Relaxed structures from a DFT study of these cases:
- an O vacancy with added 2 H near the interface of amorphous SiO2 on amorphous InGaZnO4 (model 2)
- an O vacancy near the interface of amorphous SiO2 on amorphous InGaZnO4 (model 2)

They can include metastable forms and reference structures, such as a clean host or a free molecule. Learned potentials proposed many of the starting structures, and made any amorphous part.

A periodic cell (Ga20H2In20O149Si35Zn20, charge +4), relaxed in r2SCAN:
246
Lattice="11 0 0 0 11 0 0 0 26.7144" pbc="T T T"
In 0.008 9.037 0.095
O 3.475 9.113 0.166
Zn 9.108 1.182 0.336
O 6.981 1.475 0.299
In 8.583 6.023 0.312
O 7.322 4.062 0.48
O 6.701 6.895 0.724
O 6.874 9.517 0.799
O 9.766 10.511 1.047
Ga 2.475 10.606 0.98
Zn 0.385 2.862 1.121
O 9.733 7.701 1.234
Zn 2.665 7.606 1.272
Zn 6.093 0.212 1.508
O 1.527 1.166 1.722
O 3.96 6.244 1.651
O 4.106 0.233 1.821
O 1.385 9.326 1.808
O 9.59 2.332 1.869
Zn 3.089 2.028 2.218
O 0.967 4.317 2.235
O 9.089 5.327 2.195
In 8.492 9.186 2.264
Zn 10.799 6.397 2.416
Zn 10.542 0.631 2.601
In 5.714 6.609 2.607
In 8.023 3.47 2.659
O 1.547 6.944 2.896
O 3.848 3.428 3.049
In 2.82 5.234 3.149
O 6.666 2.043 3.338
O 7.464 7.677 3.449
Ga 4.464 10.31 3.513
O 6.3 10.376 3.453
O 8.916 10.756 3.582
O 6.794 5.099 3.698
Ga 1.599 8.647 3.655
O 3.498 8.786 3.664
Ga 8.512 6.011 3.939
In 0.143 3.624 4.022
O 0.24 1.605 4.199
Zn 5.005 2.463 4.296
Ga 7.393 0.702 4.448
O 4.44 6.272 4.401
O 10.114 6.767 4.421
O 9.188 4.084 4.468
O 3.837 0.695 4.557
Zn 1.893 0.851 4.725
O 0.9 10.052 4.652
O 1.621 4.707 5.135
Zn 6.947 8.642 5.141
Zn 10.021 10.985 5.252
Ga 5.731 5.21 5.384
Ga 3.714 7.732 5.43
O 1.794 7.817 5.543
O 8.69 1.385 5.655
O 4.597 3.702 5.766
O 5.087 9.051 5.826
O 6.213 1.024 6.134
O 6.669 6.786 6.133
O 8.363 9.59 6.064
In 0.227 6.402 6.197
Ga 2.781 3.708 6.253
O 2.328 1.896 6.373
O 7.054 4.278 6.424
In 9.037 3.304 6.492
Ga 1.12 9.483 6.516
In 4.424 0.035 6.57
O 0.042 0.004 6.954
O 3.993 6.708 7.006
O 9.541 5.377 7.097
O 2.76 9.882 7.235
Zn 7.905 0.474 7.328
Zn 6.145 2.772 7.312
Ga 7.746 5.844 7.356
Ga 0.86 1.532 7.524
O 10.901 3.088 7.47
Zn 5.562 7.787 7.491
O 10.864 8.353 7.452
Ga 9.039 8.872 7.604
O 2.771 4.181 8.008
O 8.023 2.317 8.149
O 1.073 6.149 8.21
Ga 2.989 6.048 8.393
O 8.185 7.449 8.387
O 4.451 0.667 8.582
Zn 0.174 4.493 8.818
O 8.381 10.185 8.762
Zn 3.35 2.537 8.917
O 5.389 3.107 9.035
O 5.437 8.865 8.978
O 1.695 1.436 9.146
O 7.216 5.253 9.082
In 3.525 9.77 9.2
Ga 0.662 7.848 9.262
O 2.586 7.786 9.54
Ga 8.616 2.738 9.834
O 4.228 5.849 9.793
Ga 8.73 6.186 9.84
Ga 5.665 4.691 9.939
O 0.521 9.61 10.031
Zn 9.834 10.586 10.031
O 9.974 1.526 10.13
O 9.513 4.408 10.168
O 10.332 7.095 10.261
In 7.005 8.945 10.316
In 5.296 1.376 10.454
Ga 0.693 1.99 10.562
O 1.043 3.831 10.803
O 3.688 2.639 10.891
O 7.365 2.181 11.103
Ga 3.705 7.106 11.141
O 3.481 10.632 11.074
O 7.875 7.13 11.192
O 6.099 10.644 11.311
O 8.732 9.746 11.511
Ga 2.734 3.92 11.677
O 5.876 4.76 11.772
O 5.317 7.906 11.829
In 1.564 10.125 11.767
Zn 10.58 4.701 11.922
O 0.886 1.102 12.134
O 2.978 5.698 12.22
In 9.643 7.957 12.268
O 2.715 8.278 12.284
In 7.66 0.415 12.42
Zn 6.897 3.4 12.675
In 4.407 9.674 12.745
In 6.663 6.435 12.776
O 10.765 6.314 12.88
Zn 1.445 7.085 13.171
O 0.312 9.054 13.33
O 6.198 1.815 13.463
O 2.539 3.452 13.453
O 8.047 4.758 13.534
O 10.322 3.481 13.59
O 9.004 0.761 13.846
O 8.126 7.601 13.838
O 2.456 10.476 13.821
In 0.914 2.116 13.912
In 3.434 5.12 14.25
O 5.617 10.447 14.2
O 5.23 6.284 14.419
Si 9.153 4.109 14.544
Si 1.148 9.857 14.508
Si 5.622 0.972 14.731
O 0.178 0.079 15.004
O 2.153 6.527 15.121
Si 9.539 10.996 15.128
O 4.16 1.532 15.178
O 8.951 9.521 15.326
O 8.298 3.045 15.427
Si 8.131 8.15 15.351
O 9.839 5.036 15.727
Si 5.274 7.261 15.741
O 1.623 2.447 15.763
O 6.583 8.162 15.848
O 4.002 8.261 15.751
O 1.416 8.943 15.815
O 6.597 1.146 16.034
Si 3.168 2.387 16.088
O 3.864 3.967 16.133
Si 2.487 7.781 16.103
Si 7.991 1.844 16.45
O 9.205 0.789 16.494
O 8.86 7.289 16.509
Si 9.329 5.856 17.006
O 5.09 6.206 16.975
Si 4.631 4.723 17.386
O 3.193 1.87 17.625
O 2.446 7.499 17.706
O 5.877 3.857 17.871
O 8.185 5.097 17.863
O 7.985 2.413 17.97
O 10.463 6.188 18.168
O 0.742 0.624 18.338
Si 7.386 3.815 18.422
O 3.605 4.796 18.623
Si 2.001 1.657 18.667
O 1.316 3.067 19.144
Si 2.521 7.895 19.257
O 9.883 9.563 19.285
Si 10.838 10.943 19.499
O 2.966 9.4 19.597
Si 10.881 6.482 19.653
O 2.818 1.054 19.94
O 1.016 7.564 19.858
O 7.413 3.862 20.052
Si 3.752 5.363 20.122
O 3.503 6.944 20.104
O 9.813 1.009 20.2
Si 1.274 3.822 20.547
O 0.137 5.071 20.46
O 0.893 10.484 20.648
Si 2.498 10.611 20.576
O 9.608 7.237 20.708
Si 9.235 8.992 20.652
O 5.204 5.159 20.756
O 2.64 4.553 20.984
O 7.657 8.88 21.031
Si 6.572 4.52 21.237
O 7.628 0.446 21.735
Si 9.245 0.58 21.658
O 0.791 2.86 21.729
H 10.573 5.111 21.811
O 7.5 5.736 21.842
O 9.735 9.988 21.843
Si 8.841 6.513 22.12
O 3.1 10.608 22.053
Si 7.118 9.959 22.203
O 5.533 9.839 22.26
O 6.234 3.417 22.378
O 9.992 5.406 22.608
O 9.756 1.583 22.801
Si 4.369 10.671 23.017
Si 0.179 2.309 23.116
O 8.935 7.587 23.233
O 4.978 1.181 23.25
Si 5.377 2.695 23.518
O 7.712 9.737 23.702
O 1.136 1.305 23.914
O 4.142 3.509 24.122
O 10.908 3.578 24.062
Si 10.608 5.128 24.25
O 0.958 5.987 24.24
Si 8.783 8.73 24.408
O 3.94 10.053 24.427
H 7.496 2.734 24.461
O 6.586 2.803 24.791
O 3.118 7.481 24.762
O 10.165 9.273 24.924
O 9.468 5.436 25.275
Si 2.059 6.412 25.379
Si 3.945 8.745 25.386
O 5.493 8.289 25.465
Si 1.196 1.292 25.554
Si 3.496 3.556 25.635
O 8.016 7.96 25.628
O 2.814 5.005 25.818
O 2.431 2.368 25.917
O 1.523 10.797 26.073
O 10.831 1.91 26.191
Si 6.675 8.248 26.533
Si 6.404 2.924 26.576
O 4.798 3.187 26.593
O 1.276 7.128 26.594

A periodic cell (Ga20H2In20O149Si35Zn20, charge +4), relaxed in r2SCAN:
246
Lattice="11 0 0 0 11 0 0 0 26.7144" pbc="T T T"
In 0.086 9.245 0.145
O 3.497 9.164 0.164
Zn 9.112 1.314 0.316
O 7.067 1.786 0.309
In 8.743 6.326 0.342
Zn 10.683 3.741 0.677
H 4.25 5.776 0.835
O 6.715 6.986 0.785
O 6.936 9.625 0.766
Zn 6.06 0.369 1.111
O 9.783 10.68 1.054
Zn 2.623 7.702 1.23
Ga 2.622 10.674 1.172
O 9.792 7.92 1.338
O 4.064 6.339 1.601
Zn 2.361 2.71 1.738
O 4.341 0.14 1.795
O 9.516 2.572 1.815
O 1.463 9.325 1.852
O 1.008 4.22 2.047
O 9.134 5.368 2.132
O 1.712 0.999 2.205
In 8.483 9.409 2.348
Zn 10.629 0.841 2.527
Zn 10.815 6.696 2.509
O 3.721 3.546 2.719
In 5.841 6.793 2.71
In 7.987 3.437 2.896
O 1.667 6.949 2.872
In 2.881 5.305 3.337
O 6.593 2.017 3.376
O 7.601 7.732 3.471
Ga 4.646 10.351 3.481
O 3.633 8.824 3.627
O 8.985 10.978 3.579
O 6.827 5.143 3.66
Ga 1.729 8.7 3.689
O 6.469 10.245 3.686
In 0.129 3.705 3.883
Ga 8.571 6.059 3.938
Zn 4.776 2.494 3.955
O 0.192 1.728 4.256
O 4.506 6.385 4.332
Zn 1.962 0.916 4.368
O 10.195 6.799 4.411
O 3.937 0.712 4.501
O 9.212 4.185 4.484
Ga 7.361 0.744 4.555
O 0.991 10.111 4.645
O 1.61 4.723 5.077
Zn 10.094 0.167 5.221
Zn 6.969 8.765 5.177
O 4.486 3.793 5.437
Ga 5.727 5.215 5.389
O 1.867 7.835 5.501
Ga 3.777 7.815 5.476
O 8.688 1.492 5.679
O 5.105 9.09 5.92
O 6.708 6.799 6.066
O 8.434 9.648 6.071
O 6.263 0.993 6.243
Ga 2.783 3.682 6.2
In 0.27 6.433 6.225
O 2.375 1.866 6.255
O 7.014 4.267 6.422
In 4.367 0.14 6.546
In 9.113 3.356 6.543
Ga 1.134 9.57 6.499
O 0.033 0.055 6.949
O 9.538 5.421 7.033
O 4.082 6.661 6.955
O 2.776 9.892 7.232
Ga 7.747 5.866 7.332
Zn 7.982 0.475 7.367
Zn 6.271 2.705 7.363
O 0.01 3.159 7.442
O 10.924 8.369 7.417
Ga 0.927 1.566 7.45
Zn 5.63 7.8 7.496
Ga 9.091 8.89 7.602
O 2.88 4.177 7.938
O 8.122 2.341 8.18
O 1.129 6.126 8.184
O 8.206 7.463 8.35
Ga 3.056 6.048 8.364
O 4.475 0.668 8.588
O 8.434 10.178 8.784
Zn 3.417 2.546 8.899
Zn 0.276 4.473 8.894
O 5.453 3.088 9.037
O 5.466 8.813 9.023
O 1.747 1.469 9.081
O 7.254 5.264 9.055
Ga 0.719 7.86 9.249
In 3.577 9.764 9.191
O 2.636 7.769 9.489
O 4.275 5.83 9.776
Ga 8.768 6.186 9.823
Ga 8.666 2.721 9.892
Ga 5.721 4.679 9.934
O 0.573 9.619 10.008
O 10.036 1.516 10.126
Zn 9.866 10.577 10.077
O 9.545 4.406 10.179
O 10.363 7.11 10.206
In 7.043 8.929 10.345
In 5.313 1.357 10.485
Ga 0.763 1.964 10.533
O 1.077 3.822 10.774
O 3.718 2.644 10.866
O 7.402 2.149 11.133
Ga 3.769 7.079 11.139
O 3.523 10.624 11.07
O 7.918 7.106 11.189
O 6.125 10.625 11.32
O 8.755 9.731 11.532
Ga 2.762 3.913 11.672
O 5.942 4.74 11.757
In 1.605 10.104 11.761
Zn 10.584 4.655 11.95
O 5.365 7.883 11.851
O 0.947 1.092 12.112
O 3.039 5.675 12.218
O 2.75 8.255 12.237
In 9.675 7.94 12.277
In 7.645 0.376 12.488
Zn 6.935 3.38 12.704
O 10.813 6.299 12.829
In 6.711 6.406 12.795
In 4.43 9.647 12.759
Zn 1.504 7.039 13.144
O 0.345 9.034 13.297
O 2.549 3.418 13.429
O 6.178 1.819 13.486
O 8.089 4.742 13.543
O 10.354 3.477 13.617
O 9.054 0.746 13.84
O 8.171 7.576 13.844
O 2.487 10.435 13.811
In 0.929 2.083 13.908
O 5.668 10.442 14.186
In 3.47 5.046 14.271
O 5.261 6.215 14.416
Si 1.172 9.819 14.497
Si 9.178 4.095 14.581
Si 5.631 0.958 14.763
O 0.203 0.036 14.999
O 2.168 6.478 15.053
Si 9.561 10.98 15.138
O 4.164 1.469 15.239
O 8.941 9.516 15.317
O 8.307 3.008 15.412
Si 8.158 8.12 15.364
Si 5.297 7.187 15.749
O 4.018 8.182 15.744
O 1.628 2.399 15.753
O 9.832 5.011 15.782
O 6.601 8.098 15.836
O 1.437 8.883 15.781
O 6.627 1.122 16.047
Si 3.155 2.324 16.143
Si 2.493 7.707 16.072
O 3.845 3.908 16.159
O 9.234 0.781 16.496
Si 8.014 1.833 16.472
O 8.907 7.282 16.518
O 5.11 6.127 16.971
Si 9.286 5.831 17.062
Si 4.614 4.663 17.42
O 2.402 7.367 17.65
O 3.146 1.816 17.676
O 8.045 5.093 17.79
O 5.826 3.752 17.907
O 8.008 2.419 17.981
O 10.329 6.1 18.299
O 0.709 0.608 18.436
Si 7.345 3.796 18.446
O 3.578 4.787 18.635
Si 1.992 1.617 18.774
Si 2.439 7.832 19.188
O 1.365 3.036 19.255
O 2.884 9.359 19.419
O 9.84 9.539 19.421
Si 10.821 10.9 19.598
Si 10.846 6.397 19.765
O 0.946 7.543 19.8
O 2.832 0.951 20.003
O 7.398 3.872 20.067
Si 3.759 5.383 20.126
O 3.428 6.947 20.086
O 9.865 0.984 20.36
O 0.199 5.037 20.542
Si 2.49 10.47 20.535
Si 1.319 3.835 20.648
O 5.266 5.309 20.647
O 0.894 10.38 20.695
Si 9.272 8.935 20.817
O 9.649 7.176 20.878
O 2.725 4.541 21.041
Si 6.55 4.574 21.238
O 7.688 8.919 21.163
Si 9.366 0.556 21.841
O 0.975 2.773 21.806
O 7.744 0.486 21.942
O 7.513 5.735 21.883
O 9.797 9.938 22.007
O 3.101 10.242 21.992
O 6.022 3.513 22.332
Si 8.909 6.365 22.295
Si 7.177 10.001 22.324
O 5.598 9.892 22.362
O 4.624 1.256 22.878
Si 4.31 10.671 22.936
O 9.99 1.51 22.975
O 9.781 5.239 23.021
Si 0.395 2.293 23.211
O 8.954 7.581 23.301
Si 5.213 2.644 23.409
O 7.731 9.738 23.847
O 1.358 1.35 24.113
O 3.959 3.458 24.094
O 0.263 3.578 24.176
O 0.951 6.106 24.243
Si 10.722 5.065 24.336
Si 8.85 8.734 24.431
O 3.97 10.186 24.447
O 6.289 2.366 24.608
O 3.132 7.608 24.736
O 10.215 9.269 25.001
Si 2.058 6.551 25.338
Si 3.971 8.858 25.369
O 5.521 8.363 25.481
Si 3.534 3.703 25.629
Si 1.265 1.458 25.734
H 8.245 4.138 25.657
O 8.072 7.932 25.687
O 9.976 5.096 25.819
O 2.879 5.177 25.838
Si 6.396 2.956 26.098
O 2.478 2.562 26.24
O 7.433 4.255 26.179
O 10.868 2.062 26.306
O 1.575 10.993 26.341
O 4.916 3.522 26.53
Si 6.698 8.319 26.544
O 1.282 7.243 26.578

A periodic cell (Ga20H2In20O149Si35Zn20, charge +3, net moment 1 μB), relaxed in r2SCAN:
246
Lattice="11 0 0 0 11 0 0 0 26.7144" pbc="T T T"
O 3.488 9.076 0.139
In 0.035 9.247 0.128
Zn 8.985 1.245 0.247
O 6.91 1.503 0.187
In 8.953 6.314 0.335
O 7.095 4.053 0.435
H 6.685 4.948 0.428
Zn 10.651 3.611 0.581
O 6.771 6.695 0.701
O 6.854 9.35 0.75
Zn 5.926 0.038 0.903
H 4.171 5.686 0.86
O 9.692 10.646 1.025
Ga 2.566 10.626 1.137
Zn 2.55 7.635 1.205
O 9.815 7.936 1.358
O 4.019 6.303 1.591
O 4.275 0.092 1.748
O 9.427 2.523 1.719
Zn 2.299 2.679 1.752
O 1.439 9.277 1.824
O 0.945 4.151 1.959
O 1.637 0.957 2.134
O 9.181 5.399 2.183
In 8.454 9.407 2.356
Zn 10.541 0.875 2.489
Zn 10.785 6.708 2.597
O 3.658 3.518 2.729
In 7.919 3.522 2.743
In 5.802 6.867 2.704
O 1.646 6.928 2.891
O 6.594 2.106 3.41
In 2.879 5.294 3.372
O 7.596 7.753 3.469
Ga 4.624 10.358 3.458
O 6.783 5.188 3.648
O 3.604 8.836 3.643
O 8.971 10.994 3.571
Ga 1.71 8.699 3.68
O 6.45 10.28 3.654
In 0.07 3.738 3.825
Zn 4.773 2.507 3.943
Ga 8.532 6.061 3.97
O 0.178 1.754 4.218
Zn 1.928 0.919 4.321
O 4.47 6.394 4.353
O 3.898 0.725 4.459
Ga 7.355 0.797 4.51
O 9.15 4.172 4.462
O 10.143 6.825 4.479
O 0.968 10.116 4.63
O 1.565 4.716 5.083
Zn 10.097 0.184 5.197
Zn 6.943 8.792 5.157
O 4.461 3.804 5.431
Ga 5.722 5.217 5.361
O 1.837 7.848 5.511
Ga 3.754 7.829 5.479
O 8.677 1.47 5.69
O 5.088 9.109 5.918
O 6.696 6.805 6.075
O 8.403 9.648 6.083
O 6.231 1.01 6.226
Ga 2.756 3.674 6.184
In 0.257 6.416 6.237
O 2.373 1.85 6.262
O 6.992 4.276 6.427
In 4.327 0.17 6.516
In 9.094 3.349 6.509
Ga 1.118 9.559 6.484
O 0.018 0.046 6.942
O 4.05 6.703 6.981
O 9.526 5.399 7.085
O 2.756 9.904 7.227
Zn 7.95 0.46 7.334
Zn 6.251 2.705 7.348
Ga 7.726 5.858 7.337
Ga 0.916 1.554 7.445
O 10.912 8.37 7.441
O 10.982 3.135 7.451
Zn 5.623 7.819 7.479
Ga 9.079 8.886 7.594
O 2.858 4.173 7.926
O 8.103 2.337 8.168
O 1.117 6.13 8.208
Ga 3.039 6.038 8.364
O 8.201 7.464 8.364
O 4.459 0.671 8.579
O 8.418 10.177 8.786
Zn 3.398 2.549 8.891
Zn 0.232 4.476 8.865
O 5.438 3.089 9.034
O 5.457 8.805 9.028
O 1.728 1.465 9.086
O 7.231 5.272 9.071
In 3.574 9.765 9.171
Ga 0.708 7.863 9.254
O 2.627 7.78 9.516
O 4.232 5.807 9.796
Ga 8.759 6.193 9.818
Ga 8.652 2.733 9.867
Ga 5.698 4.678 9.935
O 0.562 9.62 10.024
Zn 9.868 10.587 10.05
O 10.014 1.526 10.152
O 9.533 4.414 10.18
O 10.359 7.109 10.229
In 7.059 8.943 10.311
In 5.298 1.354 10.464
Ga 0.747 1.978 10.53
O 1.068 3.831 10.781
O 3.705 2.648 10.867
O 7.391 2.166 11.12
Ga 3.742 7.093 11.133
O 3.525 10.626 11.061
O 7.913 7.12 11.189
O 6.132 10.63 11.313
O 8.766 9.74 11.525
Ga 2.758 3.929 11.666
O 5.917 4.746 11.765
O 5.348 7.88 11.845
In 1.608 10.116 11.761
Zn 10.588 4.678 11.936
O 0.943 1.101 12.109
O 3.013 5.694 12.229
In 9.676 7.946 12.268
O 2.745 8.271 12.261
In 7.675 0.402 12.441
Zn 6.921 3.386 12.69
In 4.444 9.654 12.737
In 6.698 6.419 12.781
O 10.807 6.305 12.855
Zn 1.491 7.066 13.167
O 0.345 9.039 13.317
O 2.553 3.436 13.432
O 6.2 1.806 13.475
O 8.076 4.746 13.541
O 10.347 3.479 13.605
O 9.045 0.748 13.841
O 8.165 7.58 13.842
O 2.482 10.463 13.812
In 0.933 2.098 13.897
O 5.649 10.432 14.196
In 3.457 5.078 14.267
O 5.256 6.239 14.419
Si 1.176 9.838 14.502
Si 9.172 4.096 14.567
Si 5.636 0.953 14.745
O 0.2 0.052 15.003
O 2.176 6.503 15.106
Si 9.56 10.983 15.133
O 4.17 1.489 15.202
O 8.951 9.515 15.322
O 8.304 3.013 15.408
Si 8.165 8.122 15.36
O 1.633 2.415 15.746
O 9.838 5.007 15.768
Si 5.301 7.205 15.751
O 4.033 8.211 15.765
O 1.453 8.918 15.798
O 6.614 8.104 15.85
O 6.619 1.124 16.041
Si 3.165 2.334 16.115
O 3.861 3.915 16.146
Si 2.508 7.746 16.106
O 9.227 0.781 16.493
Si 8.008 1.833 16.461
O 8.918 7.28 16.512
Si 9.309 5.831 17.05
O 5.112 6.141 16.971
Si 4.619 4.674 17.408
O 3.166 1.795 17.639
O 2.434 7.459 17.7
O 8.08 5.095 17.802
O 5.837 3.778 17.91
O 8.002 2.419 17.97
O 10.377 6.107 18.267
O 0.748 0.551 18.421
Si 7.36 3.801 18.442
O 3.564 4.788 18.609
Si 2.012 1.592 18.734
O 1.358 3.008 19.194
Si 2.466 7.845 19.26
O 9.917 9.475 19.408
O 2.926 9.35 19.592
Si 10.851 10.867 19.591
Si 10.867 6.371 19.75
O 0.968 7.516 19.842
O 2.865 0.972 19.974
O 7.422 3.862 20.063
Si 3.752 5.341 20.116
O 3.443 6.91 20.119
O 9.829 0.93 20.289
O 0.197 4.993 20.505
Si 1.308 3.783 20.603
O 5.26 5.247 20.624
Si 2.515 10.54 20.617
O 0.913 10.444 20.745
O 9.652 7.125 20.841
Si 9.288 8.883 20.784
O 2.713 4.484 21.01
O 7.693 8.866 21.085
Si 6.554 4.547 21.229
O 0.956 2.696 21.734
Si 9.327 0.519 21.777
O 7.71 0.424 21.877
O 7.485 5.74 21.861
O 9.778 9.908 21.969
O 3.11 10.487 22.098
O 5.564 9.849 22.246
Si 7.15 9.933 22.244
O 6.034 3.473 22.308
Si 8.906 6.32 22.268
O 9.926 1.503 22.891
O 9.739 5.162 22.981
Si 4.405 10.675 23.012
Si 0.359 2.227 23.141
O 4.928 1.196 23.196
O 9.005 7.557 23.242
Si 5.326 2.717 23.529
O 7.66 9.64 23.775
O 1.273 1.229 24.031
O 3.945 3.419 24.081
O 0.285 3.518 24.099
O 0.884 6.056 24.194
Si 10.683 4.979 24.298
Si 8.811 8.684 24.392
O 4.083 10.052 24.467
O 6.427 2.842 24.733
O 3.06 7.532 24.691
O 10.137 9.281 24.983
Si 1.983 6.482 25.306
Si 3.963 8.712 25.362
O 5.468 8.081 25.473
Si 3.398 3.601 25.593
O 8.063 7.813 25.613
Si 1.154 1.348 25.654
O 9.978 4.987 25.786
O 2.791 5.098 25.799
O 2.312 2.484 26.137
O 10.739 1.926 26.186
Si 6.246 2.878 26.335
O 1.523 10.898 26.279
O 1.215 7.189 26.539
Si 6.682 8.057 26.497
O 4.681 3.297 26.588

A periodic cell (Ga20H2In20O149Si35Zn20, charge +2), relaxed in r2SCAN:
246
Lattice="11 0 0 0 11 0 0 0 26.7144" pbc="T T T"
O 6.917 1.064 0.047
O 7.352 3.55 -0.001
O 1.439 6.967 0.025
Zn 8.967 0.876 0.083
In 0.116 8.993 0.112
O 3.524 9.09 0.153
H 8.104 3.063 0.459
H 5.474 6.481 0.49
O 6.414 6.827 0.52
Zn 10.598 3.327 0.556
O 9.815 10.459 1.015
O 6.86 9.352 1.118
Ga 2.574 10.576 1.148
Zn 2.827 7.647 1.341
O 9.961 7.692 1.359
O 9.164 2.353 1.502
Zn 6.141 0.174 1.61
Zn 0.165 6.188 1.597
Zn 2.207 2.648 1.661
O 4.207 6.324 1.681
O 8.704 5.253 1.833
O 1.493 9.189 1.837
O 4.239 0.024 1.878
O 0.754 4.172 1.919
O 1.576 0.916 2.106
In 8.723 9.122 2.319
Zn 10.489 0.776 2.416
O 3.465 3.399 2.819
In 7.875 3.44 2.797
In 5.822 6.811 2.812
O 1.605 6.775 2.852
O 6.512 1.912 3.226
In 3.014 5.328 3.284
O 7.595 7.673 3.473
O 8.886 10.842 3.513
Ga 8.697 6.031 3.629
Ga 4.451 10.238 3.564
O 6.769 5.106 3.697
Ga 1.516 8.508 3.654
O 3.461 8.72 3.732
O 6.291 10.233 3.719
Zn 4.696 2.399 3.927
In 0.19 3.748 3.905
O 0.089 1.726 4.113
Zn 1.831 0.847 4.256
O 9.204 4.134 4.324
O 10.175 6.749 4.395
O 3.786 0.667 4.516
Ga 7.282 0.676 4.494
O 4.483 6.349 4.47
O 0.85 10.028 4.578
Zn 10.034 0.146 5.126
O 1.643 4.716 5.072
Zn 6.896 8.717 5.179
O 4.524 3.701 5.447
Ga 5.757 5.161 5.362
O 1.735 7.804 5.529
Ga 3.664 7.798 5.512
O 8.606 1.459 5.582
O 5.023 9.085 5.931
O 6.614 6.787 6.146
O 8.321 9.648 6.096
O 6.177 0.994 6.208
O 2.298 1.861 6.233
Ga 2.788 3.655 6.162
In 0.178 6.412 6.19
In 9.042 3.327 6.437
O 7.019 4.239 6.43
Ga 1.046 9.541 6.449
In 4.279 0.135 6.539
O 10.96 0.055 6.878
O 3.938 6.748 7.042
O 9.502 5.357 7.087
O 2.673 9.894 7.228
Zn 7.904 0.446 7.309
Zn 6.203 2.689 7.337
Ga 7.714 5.854 7.334
Ga 0.865 1.55 7.419
O 10.915 3.121 7.392
O 10.846 8.377 7.441
Zn 5.544 7.79 7.518
Ga 9.023 8.891 7.609
O 2.856 4.167 7.904
O 8.077 2.301 8.13
O 1.042 6.116 8.192
Ga 2.954 6.021 8.39
O 8.176 7.448 8.36
O 4.395 0.663 8.583
Zn 0.08 4.495 8.799
O 8.361 10.18 8.793
Zn 3.342 2.547 8.885
O 5.412 3.08 9.03
O 1.662 1.479 9.07
O 7.184 5.273 9.063
O 5.396 8.811 9.051
Ga 0.644 7.862 9.244
In 3.495 9.752 9.18
O 2.553 7.77 9.532
Ga 8.595 2.712 9.845
O 4.19 5.814 9.801
Ga 8.7 6.198 9.831
Ga 5.654 4.676 9.936
O 0.503 9.626 10.023
O 9.971 1.527 10.142
Zn 9.803 10.59 10.069
O 9.476 4.403 10.165
O 10.3 7.117 10.224
In 6.981 8.954 10.36
In 5.247 1.356 10.468
Ga 0.699 1.995 10.531
O 3.666 2.668 10.848
O 1.021 3.842 10.786
O 7.346 2.158 11.114
Ga 3.718 7.103 11.148
O 3.477 10.629 11.065
O 7.865 7.131 11.197
O 6.069 10.649 11.347
O 8.699 9.753 11.541
Ga 2.71 3.94 11.662
O 5.91 4.758 11.759
In 1.555 10.131 11.759
Zn 10.541 4.66 11.949
O 5.317 7.901 11.879
O 0.91 1.125 12.114
O 2.998 5.696 12.233
In 9.643 7.963 12.274
O 2.708 8.285 12.261
In 7.605 0.405 12.501
Zn 6.929 3.405 12.686
O 10.775 6.313 12.822
In 6.69 6.421 12.807
In 4.383 9.677 12.789
Zn 1.473 7.03 13.134
O 0.294 9.081 13.293
O 2.56 3.426 13.421
O 6.19 1.865 13.518
O 8.085 4.747 13.543
O 10.339 3.479 13.634
O 2.438 10.486 13.815
O 9.008 0.756 13.865
In 0.94 2.103 13.928
O 8.165 7.592 13.855
O 5.624 10.505 14.208
In 3.476 5.048 14.277
O 5.277 6.203 14.433
Si 1.129 9.848 14.498
Si 9.172 4.117 14.605
Si 5.626 1.018 14.796
O 0.171 0.068 15.025
O 2.152 6.481 15.007
Si 9.524 0.01 15.171
O 4.164 1.559 15.254
O 8.937 9.531 15.347
Si 8.157 8.131 15.383
O 8.303 3.057 15.474
O 4.004 8.204 15.633
Si 5.293 7.223 15.734
O 1.648 2.482 15.762
O 9.847 5.054 15.765
O 6.587 8.149 15.812
O 1.419 8.882 15.754
Si 2.491 7.712 16.017
O 6.609 1.182 16.091
Si 3.169 2.412 16.181
O 3.865 3.994 16.214
O 9.2 0.817 16.525
Si 7.997 1.891 16.546
O 8.871 7.276 16.536
O 5.109 6.216 16.991
Si 9.389 5.864 17.098
Si 4.674 4.74 17.472
O 2.482 7.33 17.573
O 3.182 1.917 17.706
O 5.943 3.871 17.874
O 8.221 5.107 17.925
O 8.011 2.457 18.066
O 10.543 6.162 18.192
O 0.728 0.804 18.432
Si 7.412 3.869 18.556
Si 2.034 1.745 18.823
O 3.734 4.807 18.759
Si 2.546 7.853 19.101
O 2.891 9.427 19.187
O 1.474 3.182 19.304
O 9.808 9.774 19.28
Si 10.83 0.038 19.559
Si 10.856 6.526 19.742
O 1.137 7.495 19.782
O 2.881 0.992 19.996
O 3.66 7.085 19.973
O 7.358 3.983 20.178
Si 3.84 5.508 20.22
O 9.926 1.123 20.384
Si 2.531 10.465 20.386
O 0.138 5.126 20.537
O 9.708 7.414 20.497
Si 9.296 8.977 20.641
O 0.94 10.423 20.583
Si 1.308 4.004 20.684
O 5.28 5.391 20.914
O 2.678 4.789 21.086
O 7.715 9.008 21.068
Si 6.45 4.43 21.443
O 3.24 10.042 21.75
Si 9.397 0.579 21.821
O 1.035 2.865 21.811
O 9.836 9.972 21.874
O 7.774 0.513 21.969
O 5.72 3.148 22.105
Si 7.281 9.981 22.319
O 5.706 9.793 22.498
O 7.285 5.203 22.606
Si 4.287 10.428 22.885
O 4.485 1.018 23.016
O 10.043 1.529 22.96
Si 0.496 2.223 23.172
Si 5.108 2.431 23.387
O 9.731 4.986 23.495
O 8.684 7.334 23.481
Si 8.325 5.773 23.699
O 7.939 9.737 23.808
O 1.379 1.122 24.003
O 3.888 3.257 24.116
O 0.557 3.41 24.268
O 3.712 9.852 24.281
O 1.117 5.937 24.356
O 6.306 2.326 24.505
Si 8.885 8.611 24.471
Si 10.934 4.849 24.553
O 10.36 8.991 24.913
O 3.372 7.269 24.959
O 5.617 8.585 25.442
Si 3.992 8.722 25.379
Si 2.218 6.265 25.494
Si 1.184 1.17 25.621
Si 3.474 3.369 25.667
O 8.145 8.153 25.897
O 2.926 4.853 25.989
O 10.731 1.687 26.144
Si 6.288 2.413 26.109
O 10.387 4.879 26.101
O 2.326 2.3 26.231
O 1.545 10.741 26.273
In 8.307 5.625 26.414
O 4.802 2.933 26.548
Si 6.707 8.371 26.575
